Relaxed structures from a DFT study of an adlayer of C2H5 on Al-terminated Al3Ta(110)

They can include metastable forms and reference structures, such as a clean host or a free molecule. Learned potentials proposed many of the starting structures, and made any amorphous part.

A slab (Al66C26H65Ta18), relaxed in rev-vdW-DF2 with the first 48 atoms held:
175
Lattice="10.8783 0 0 -2.7196 12.8247 0 0 0 27.5" pbc="T T F"
Al 1.36 2.138 6
Al 4.079 2.138 6
Al 6.799 2.138 6
Al 9.518 2.138 6
Al -1.36 6.412 6
Al 1.36 6.412 6
Al 4.079 6.412 6
Al 6.799 6.412 6
Al -1.36 10.687 6
Al 1.36 10.687 6
Al 4.079 10.687 6
Al 6.799 10.687 6
Al 0 0 7.36
Ta 2.72 0 7.36
Al 5.439 0 7.36
Ta 8.159 0 7.36
Ta 0 4.275 7.36
Al 2.72 4.275 7.36
Ta 5.439 4.275 7.36
Al 8.159 4.275 7.36
Al 0 8.55 7.36
Ta 2.72 8.55 7.36
Al 5.439 8.55 7.36
Ta 8.159 8.55 7.36
Al 1.36 2.138 8.72
Al 4.079 2.138 8.72
Al 6.799 2.138 8.72
Al 9.518 2.138 8.72
Al -1.36 6.412 8.72
Al 1.36 6.412 8.72
Al 4.079 6.412 8.72
Al 6.799 6.412 8.72
Al -1.36 10.687 8.72
Al 1.36 10.687 8.72
Al 4.079 10.687 8.72
Al 6.799 10.687 8.72
Ta 0 0 10.079
Al 2.72 0 10.079
Ta 5.439 0 10.079
Al 8.159 0 10.079
Al 0 4.275 10.079
Ta 2.72 4.275 10.079
Al 5.439 4.275 10.079
Ta 8.159 4.275 10.079
Ta 0 8.55 10.079
Al 2.72 8.55 10.079
Ta 5.439 8.55 10.079
Al 8.159 8.55 10.079
Al 6.794 6.428 11.279
Al 1.381 10.647 11.324
Al 4.076 2.138 11.388
Al 9.564 2.154 11.437
Al -1.359 10.676 11.39
Al 6.763 10.713 11.447
Al 6.842 2.172 11.453
Al 1.317 6.406 11.461
Al 4.063 6.409 11.531
Al 4.047 10.706 11.599
Al 1.369 2.089 11.652
Al 9.478 6.432 11.656
Ta 8.205 0.062 12.737
Ta 2.647 8.477 12.736
Ta 0.081 12.686 12.656
Ta 5.43 4.291 12.849
Ta 8.093 8.673 12.761
Al 5.482 0.082 12.882
Ta -0.008 4.295 12.92
Al 2.67 4.265 12.872
Al -0.043 8.637 12.866
Al 5.391 8.686 12.877
Al -2.649 12.656 12.906
Al 8.179 4.24 13.016
Al 6.849 6.47 13.781
Al 1.474 10.737 13.848
Al 3.841 2.003 14.001
Al 9.652 2.007 14.101
Al 6.764 2.173 14.242
Al 1.294 6.479 14.214
Al 6.799 10.677 14.305
Al -1.214 10.758 14.348
Al 4.163 6.664 14.445
H 8.717 7.654 14.534
H 3.086 8.733 14.81
H 4.929 4.021 14.9
C 2.713 9.775 15.056
Al 4.626 12.366 15.106
H 3.659 10.311 15.212
Al 0.753 3.268 15.342
H 3.283 4.362 15.349
H 10.466 0.344 15.426
C 4.269 4.845 15.363
Al -1.007 5.579 15.362
C 9.258 7.503 15.529
H -0.782 8.217 15.519
H 5.438 8.686 15.504
C 10.568 1.323 15.927
H 6.817 3.891 15.919
C 5.134 7.721 15.934
C 3.68 1.839 15.98
H 6.091 7.165 15.976
H 0.58 12.508 15.98
H 0.785 1.308 16.102
C 7.082 2.845 16.142
H 8.182 2.855 16.062
H 2.399 7.493 16.091
H 0.954 9.128 16.13
H 4.753 1.976 16.182
C 1.67 6.689 16.235
H 2.481 12.138 16.195
C 1.873 9.69 16.327
H 5.162 10.591 16.28
C 6.222 10.919 16.32
H 3.204 2.709 16.431
H 2.285 5.795 16.375
H 7.597 8.574 16.415
H 8.525 10.177 16.39
C -1.479 10.829 16.366
H -1.908 11.845 16.418
H 6.202 12.032 16.384
C 3.182 0.564 16.627
C 3.408 12.52 16.638
H 5.937 0.763 16.72
C 8.322 7.804 16.689
H 1.562 10.682 16.66
C 4.728 4.926 16.824
H 2.116 0.61 16.867
H 8.115 4.985 16.851
H 5.737 5.345 16.946
H 7.748 6.929 17.026
H 8.788 1.014 17.125
H 9.289 3.756 17.133
C 9.177 4.844 17.128
H 2.149 4.344 17.226
H 2.384 9.217 17.176
C 9.852 1.241 17.273
C 1.329 3.617 17.261
H 4.716 3.939 17.296
H 4.044 5.56 17.4
C 4.657 7.934 17.384
H 0.076 7.62 17.451
H 3.696 0.368 17.582
C 6.763 2.583 17.62
H 0.462 4.218 17.557
C 0.949 6.966 17.553
H 3.722 7.421 17.64
H 8.883 8.167 17.561
H 4.489 9.001 17.581
H -0.317 9.561 17.745
C -0.72 10.578 17.671
H 5.701 2.385 17.825
C 6.671 10.536 17.751
H 0.113 11.269 17.84
H 10.271 0.441 17.906
H 9.896 2.171 17.853
H 6.858 9.466 17.878
H 7.319 1.735 18.035
H 0.61 6.043 18.021
H 3.75 10.863 18.047
H 7.581 11.07 18.036
C 3.586 11.949 18.04
H 5.411 7.596 18.115
H 7.038 3.464 18.224
H 1.624 7.454 18.279
H 1.095 1.726 18.437
C 1.654 2.67 18.431
H 2.721 2.409 18.457
H -1.4 10.702 18.534
H 5.894 10.813 18.477
C 9.311 5.306 18.589
H 4.438 12.409 18.564
H 9.335 6.395 18.718
H 2.692 12.136 18.663
H -0.66 4.905 19.069
H 8.462 4.927 19.186
H 1.431 3.174 19.387

A slab (Al66C26H65Ta18), relaxed in rev-vdW-DF2 with the first 48 atoms held:
175
Lattice="10.8783 0 0 -2.7196 12.8247 0 0 0 27.5" pbc="T T F"
Al 1.36 2.138 6
Al 4.079 2.138 6
Al 6.799 2.138 6
Al 9.518 2.138 6
Al -1.36 6.412 6
Al 1.36 6.412 6
Al 4.079 6.412 6
Al 6.799 6.412 6
Al -1.36 10.687 6
Al 1.36 10.687 6
Al 4.079 10.687 6
Al 6.799 10.687 6
Al 0 0 7.36
Ta 2.72 0 7.36
Al 5.439 0 7.36
Ta 8.159 0 7.36
Ta 0 4.275 7.36
Al 2.72 4.275 7.36
Ta 5.439 4.275 7.36
Al 8.159 4.275 7.36
Al 0 8.55 7.36
Ta 2.72 8.55 7.36
Al 5.439 8.55 7.36
Ta 8.159 8.55 7.36
Al 1.36 2.138 8.72
Al 4.079 2.138 8.72
Al 6.799 2.138 8.72
Al 9.518 2.138 8.72
Al -1.36 6.412 8.72
Al 1.36 6.412 8.72
Al 4.079 6.412 8.72
Al 6.799 6.412 8.72
Al -1.36 10.687 8.72
Al 1.36 10.687 8.72
Al 4.079 10.687 8.72
Al 6.799 10.687 8.72
Ta 0 0 10.079
Al 2.72 0 10.079
Ta 5.439 0 10.079
Al 8.159 0 10.079
Al 0 4.275 10.079
Ta 2.72 4.275 10.079
Al 5.439 4.275 10.079
Ta 8.159 4.275 10.079
Ta 0 8.55 10.079
Al 2.72 8.55 10.079
Ta 5.439 8.55 10.079
Al 8.159 8.55 10.079
Al 1.349 10.685 11.301
Al 6.811 2.139 11.436
Al 9.545 2.146 11.385
Al 6.801 6.385 11.364
Al 4.08 2.138 11.45
Al 1.374 2.155 11.479
Al 1.385 6.425 11.456
Al 9.504 6.413 11.501
Al -1.36 10.662 11.461
Al 4.063 10.718 11.478
Al 6.795 10.695 11.478
Al 4.126 6.427 11.639
Ta 2.731 0.012 12.666
Ta 8.192 0.069 12.677
Ta 0.015 4.289 12.696
Ta 5.456 4.146 12.752
Al 5.475 0.118 12.879
Al 8.161 4.171 12.904
Al 2.721 4.324 12.888
Ta 8.139 8.517 12.925
Al -0.021 8.551 12.893
Al -2.696 12.807 12.878
Ta 2.693 8.613 12.957
Al 5.443 8.825 13.095
Al 1.347 10.808 13.799
Al 6.452 6.388 13.881
Al 9.648 2.115 14.065
Al 1.303 6.431 14.233
Al -1.348 10.874 14.203
Al 3.966 1.92 14.316
Al 6.87 2.085 14.334
Al 1.363 2.244 14.345
Al 9.38 6.324 14.257
Al 4.116 11.032 14.297
Al 6.77 10.979 14.38
H 4.918 4.235 14.655
C 5.231 5.284 15.095
Al 3.975 7.6 15.099
H 4.175 5.633 15.212
C 8.737 8.215 15.301
H 2.882 4.131 15.445
C 2.333 9.012 15.434
H 8.088 4.627 15.546
H 9.78 4.322 15.629
H -1.84 9.242 15.551
H 1.205 3.939 15.696
H -1.23 7.699 15.695
H 0.203 9.312 15.713
H 1.108 10.858 15.737
H 10.084 0.583 15.753
H 0.842 0.959 15.839
C -0.144 1.47 15.843
C 2.166 3.426 15.897
C 9.029 5.09 15.885
H 6.696 8.41 15.896
H 3.198 9.489 15.913
H 2.175 8.053 15.959
C 1.156 9.773 15.992
H 2.672 12.103 15.998
H 8.195 1.121 16.143
H 7.352 6.782 16.116
H -0.432 12.032 16.062
H 5.489 1.111 16.153
C 4.494 1.554 16.209
H 8.331 2.848 16.233
C 7.581 7.853 16.2
C -1.275 11.339 16.194
C 3.633 11.614 16.202
H -2.144 11.998 16.234
H 4.349 12.448 16.193
C 7.593 2.034 16.272
H 6.337 3.925 16.338
H 0.563 5.36 16.341
C 1.145 6.288 16.327
C 6.668 10.802 16.425
C 5.748 4.837 16.467
H 5.765 10.183 16.521
H 4.687 2.554 16.61
H 2.162 5.966 16.613
H 7.491 10.12 16.653
H 6.384 5.562 16.982
C 4.58 7.694 17.024
H 2.61 0.847 17.139
H 4.915 4.615 17.148
H 5.545 7.191 17.055
H 1.19 9.827 17.087
H 1.195 12.49 17.142
C 3.698 0.739 17.226
C -0.32 2.118 17.219
H -0.075 3.185 17.24
H 4.827 8.758 17.165
H -0.445 7.442 17.342
H 7.762 8.061 17.272
C 2.393 3.416 17.417
C 8.98 5.237 17.413
C 0.6 7.139 17.481
H -1.043 9.534 17.496
H 5.843 12.583 17.458
H 9.533 2.016 17.571
C -1.165 10.625 17.553
C 3.576 11.049 17.629
C 6.641 11.84 17.552
H 7.582 12.394 17.643
C 7.039 1.985 17.71
H 3.455 3.505 17.671
H 1.176 8.045 17.679
H 8.566 6.187 17.774
H 2.88 10.211 17.757
H 6.509 1.046 17.913
H 2.029 2.53 17.937
H 1.887 4.28 17.88
H 8.365 4.435 17.855
H -0.902 5.14 17.86
H 0.316 1.62 17.967
H 6.347 2.801 17.951
H 4.547 10.7 17.993
H -0.307 11.007 18.133
H 3.448 6.198 18.202
H -2.052 10.803 18.176
H 3.972 1.024 18.259
C 3.807 7.237 18.268
H 3.242 11.831 18.334
H 7.86 2.044 18.448
H 0.63 6.556 18.419
H 2.938 7.87 18.485
H 6.488 11.34 18.527
H 4.463 7.29 19.154

A slab (Al66C26H65Ta18), relaxed in rev-vdW-DF2 with the first 48 atoms held:
175
Lattice="10.8783 0 0 -2.7196 12.8247 0 0 0 27.5" pbc="T T F"
Al 1.36 2.138 6
Al 4.079 2.138 6
Al 6.799 2.138 6
Al 9.518 2.138 6
Al -1.36 6.412 6
Al 1.36 6.412 6
Al 4.079 6.412 6
Al 6.799 6.412 6
Al -1.36 10.687 6
Al 1.36 10.687 6
Al 4.079 10.687 6
Al 6.799 10.687 6
Al 0 0 7.36
Ta 2.72 0 7.36
Al 5.439 0 7.36
Ta 8.159 0 7.36
Ta 0 4.275 7.36
Al 2.72 4.275 7.36
Ta 5.439 4.275 7.36
Al 8.159 4.275 7.36
Al 0 8.55 7.36
Ta 2.72 8.55 7.36
Al 5.439 8.55 7.36
Ta 8.159 8.55 7.36
Al 1.36 2.138 8.72
Al 4.079 2.138 8.72
Al 6.799 2.138 8.72
Al 9.518 2.138 8.72
Al -1.36 6.412 8.72
Al 1.36 6.412 8.72
Al 4.079 6.412 8.72
Al 6.799 6.412 8.72
Al -1.36 10.687 8.72
Al 1.36 10.687 8.72
Al 4.079 10.687 8.72
Al 6.799 10.687 8.72
Ta 0 0 10.079
Al 2.72 0 10.079
Ta 5.439 0 10.079
Al 8.159 0 10.079
Al 0 4.275 10.079
Ta 2.72 4.275 10.079
Al 5.439 4.275 10.079
Ta 8.159 4.275 10.079
Ta 0 8.55 10.079
Al 2.72 8.55 10.079
Ta 5.439 8.55 10.079
Al 8.159 8.55 10.079
Al 9.549 2.142 11.396
Al 1.344 6.439 11.368
Al 4.043 6.391 11.449
Al 6.779 6.41 11.439
Al 9.496 6.422 11.437
Al 6.816 10.667 11.393
Al 1.383 2.145 11.542
Al 4.088 2.143 11.524
Al 6.826 2.156 11.461
Al 1.352 10.681 11.457
Al 4.09 10.677 11.466
Al -1.378 10.67 11.575
Ta -0.003 4.334 12.717
Ta 5.432 4.307 12.701
Ta 8.102 8.452 12.741
Ta 0.066 12.798 12.677
Al 0.087 0.068 12.846
Ta 2.653 8.545 12.801
Al -0.078 8.598 12.823
Ta 8.261 0.002 12.932
Al 8.157 4.355 12.921
Al 5.402 8.432 12.941
Al 5.512 0.096 12.995
Al 2.743 4.132 13.021
Al 1.313 6.375 13.922
Al 6.871 10.705 13.936
Al 9.666 2.197 14.045
Al 6.802 2.335 14.208
Al 4.108 6.324 14.24
Al 4.081 10.546 14.222
Al 1.321 10.899 14.189
Al 6.783 6.315 14.282
Al 9.51 6.365 14.299
Al 3.775 1.795 14.444
H 8.563 8.805 14.772
H -1.605 10.385 14.827
H 2.283 8.7 14.984
Al -0.934 12.398 15.015
C 8.306 9.891 15.052
Al 0.651 3.569 15.202
C 1.513 7.905 15.25
C 6.12 12.406 15.327
H 9.785 0.102 15.535
H 0.148 9.624 15.484
H 7.822 4.103 15.684
H -0.641 8.084 15.674
H 5.62 9.191 15.704
H 6.106 4.086 15.782
H 6.323 11.399 15.752
C 0.304 8.598 15.854
H 7.553 1.157 16.041
H 8.884 2.31 15.957
C 6.984 3.446 15.963
H 2.064 7.369 16.024
H 3.954 8.903 16.012
C 4.701 9.716 16.011
H 2.741 5.503 16.134
H 3.04 11.217 16.081
C 1.947 11.291 16.124
H 1.768 12.378 16.132
H 4.096 12.417 16.146
H 5.466 1.61 16.202
C 9.944 2.466 16.24
C 3.724 5.989 16.21
C 6.8 6.86 16.239
H 7.723 7.452 16.226
H 5.991 7.603 16.225
C 7.767 0.109 16.261
H 4.42 5.138 16.327
H -0.087 5.439 16.265
C -1.072 5.942 16.323
C 4.449 2 16.381
H 4.587 3.09 16.38
H 9.061 5.134 16.381
H 9.856 3.532 16.538
C 8.099 9.862 16.566
H 2.788 3.777 16.662
H 1.416 0.866 16.938
C 1.74 3.559 16.862
H 0.413 8.687 16.936
H 7.261 9.232 16.872
H 7.905 10.875 16.928
C -0.993 12.636 16.966
H 0.1 12.715 17.019
H 1.739 2.487 17.087
H -1.883 9.497 17.09
H 8.055 0.04 17.322
H 10.158 0.597 17.365
C 7.064 3.063 17.449
C 10.137 1.674 17.538
C 3.731 6.803 17.512
C 4.885 10.198 17.456
C 1.597 10.688 17.485
C 6.739 6.122 17.567
H 4.617 7.432 17.624
H 2.861 7.471 17.612
H 2.059 9.699 17.615
H 0.522 10.578 17.649
H 5.791 10.8 17.597
H 7.023 1.985 17.655
H 5.849 5.496 17.673
H 7.603 5.476 17.726
C -1.081 6.682 17.671
H 9.085 7.516 17.717
C 4.125 1.588 17.829
H 4.046 10.797 17.827
H 7.99 3.438 17.909
H -0.089 7.083 17.915
H 4.338 0.528 18.021
H 6.239 3.51 18.016
H 1.423 5.402 18.006
H 3.094 1.78 18.143
H 0.179 1.942 18.064
C 1.291 4.317 18.115
H 4.983 9.336 18.137
H 9.31 1.873 18.236
H 1.982 11.321 18.305
C -1.45 12.058 18.309
H 0.232 4.151 18.363
H 3.703 6.129 18.386
H 6.724 6.841 18.409
H 4.771 2.154 18.52
H 9.536 5.996 18.493
H -1.145 11.016 18.46
H -2.537 12.091 18.458
H 1.883 4.007 18.995
H -1.003 12.646 19.131

A slab (Al66C26H65Ta18), relaxed in rev-vdW-DF2 with the first 48 atoms held:
175
Lattice="10.8783 0 0 -2.7196 12.8247 0 0 0 27.5" pbc="T T F"
Al 1.36 2.138 6
Al 4.079 2.138 6
Al 6.799 2.138 6
Al 9.518 2.138 6
Al -1.36 6.412 6
Al 1.36 6.412 6
Al 4.079 6.412 6
Al 6.799 6.412 6
Al -1.36 10.687 6
Al 1.36 10.687 6
Al 4.079 10.687 6
Al 6.799 10.687 6
Al 0 0 7.36
Ta 2.72 0 7.36
Al 5.439 0 7.36
Ta 8.159 0 7.36
Ta 0 4.275 7.36
Al 2.72 4.275 7.36
Ta 5.439 4.275 7.36
Al 8.159 4.275 7.36
Al 0 8.55 7.36
Ta 2.72 8.55 7.36
Al 5.439 8.55 7.36
Ta 8.159 8.55 7.36
Al 1.36 2.138 8.72
Al 4.079 2.138 8.72
Al 6.799 2.138 8.72
Al 9.518 2.138 8.72
Al -1.36 6.412 8.72
Al 1.36 6.412 8.72
Al 4.079 6.412 8.72
Al 6.799 6.412 8.72
Al -1.36 10.687 8.72
Al 1.36 10.687 8.72
Al 4.079 10.687 8.72
Al 6.799 10.687 8.72
Ta 0 0 10.079
Al 2.72 0 10.079
Ta 5.439 0 10.079
Al 8.159 0 10.079
Al 0 4.275 10.079
Ta 2.72 4.275 10.079
Al 5.439 4.275 10.079
Ta 8.159 4.275 10.079
Ta 0 8.55 10.079
Al 2.72 8.55 10.079
Ta 5.439 8.55 10.079
Al 8.159 8.55 10.079
Al 1.37 10.675 11.312
Al 4.091 2.144 11.418
Al 9.553 2.148 11.397
Al 6.833 2.151 11.437
Al 6.778 6.412 11.353
Al 6.774 10.697 11.45
Al 1.366 2.151 11.535
Al 1.37 6.423 11.501
Al 9.501 6.426 11.499
Al -1.35 10.669 11.473
Al 4.09 6.407 11.571
Al 4.052 10.716 11.607
Ta 2.771 0.017 12.657
Ta 8.198 0.079 12.725
Ta 5.464 4.176 12.744
Ta 0.008 4.293 12.711
Ta 2.674 8.532 12.773
Al 5.479 0.157 12.867
Al 2.706 4.342 12.922
Al 8.19 4.263 12.898
Al 5.406 8.714 12.922
Al -2.673 12.743 12.875
Al -0.037 8.572 12.971
Ta 8.118 8.552 12.952
Al 1.377 10.861 13.783
Al 6.533 6.375 13.892
Al 9.667 2.118 14.052
Al 3.969 2.007 14.187
Al 6.752 10.769 14.241
Al 6.884 2.308 14.329
Al 9.44 6.39 14.253
Al -1.251 10.887 14.323
Al 1.331 6.633 14.395
Al 1.286 2.539 14.615
H 4.925 4.291 14.645
Al 4.117 7.352 14.892
H 2.713 8.862 14.876
C 2.582 9.976 15.029
C 5.093 5.368 15.106
Al 4.498 12.393 15.094
H 3.979 5.5 15.234
H 3.581 10.351 15.271
H 10.156 0.354 15.441
C 8.518 8.377 15.375
H 0.86 0.821 15.654
H 8.149 4.76 15.717
H -1.42 7.908 15.749
H 8.684 9.4 15.735
C -0.16 1.243 15.761
H 2.315 4.377 15.814
H 9.85 4.528 15.77
H 7.201 6.762 15.945
C 9.08 5.294 15.957
H 6.449 8.376 15.979
H 8.634 2.852 16.067
H 0.819 9.297 16.08
C 4.26 2.044 16.167
H 0.651 4.049 16.159
C 7.37 7.825 16.186
C 1.597 10.063 16.192
H 5.243 10.597 16.219
H 1.073 11.027 16.213
H -0.763 12.309 16.194
H 8.112 1.235 16.298
H 5.338 1.988 16.336
C 7.718 2.265 16.264
C 1.663 3.619 16.282
C 6.306 10.908 16.255
C -1.332 11.377 16.324
H 4.007 3.084 16.395
H 6.439 4.262 16.354
H -2.372 11.703 16.419
H 6.262 12.014 16.367
C 5.65 5.004 16.483
C 1.254 6.566 16.495
H 2.504 12.15 16.535
H 0.562 5.722 16.55
H 2.229 6.12 16.75
C 4.118 8.01 16.792
H 3.077 8.337 16.839
H 4.683 8.953 16.76
C 3.52 12.417 16.827
H 3.667 0.068 16.888
H 6.059 5.859 17.02
H 6.157 0.643 17.105
C 3.525 1.125 17.128
H 2.447 1.315 17.111
H 4.884 4.556 17.129
H 2.069 9.942 17.176
C 10.481 1.494 17.257
H 7.542 7.84 17.274
C 9.078 5.69 17.442
H 10.302 2.546 17.517
H -0.015 8.087 17.492
H 7.777 9.86 17.547
H 9.609 0.927 17.613
H 9.425 6.71 17.632
C 6.833 10.393 17.616
C 7.299 2.608 17.713
C 0.876 7.472 17.672
H -1.094 9.682 17.748
C -0.92 10.765 17.674
H 0.462 1.142 17.846
C 1.96 3.61 17.788
H 6.218 2.535 17.904
H 8.073 5.622 17.884
H 0.137 10.931 17.916
H 3.034 3.525 18.003
H 7.603 3.624 17.99
H 9.727 5.021 18.032
H 1.673 8.154 17.986
H 3.995 10.574 17.961
C 4.404 7.329 18.137
H 6.11 9.719 18.097
C 3.886 11.659 18.103
H 3.863 1.257 18.174
H 1.628 4.563 18.237
H 3.918 6.346 18.232
H 1.464 2.81 18.345
H 5.477 7.187 18.33
H 6.991 11.232 18.31
H 7.797 1.93 18.425
H -1.493 11.232 18.492
H 4.831 12.021 18.535
H 0.652 6.842 18.552
H 3.105 11.806 18.87
H 4.02 7.952 18.964
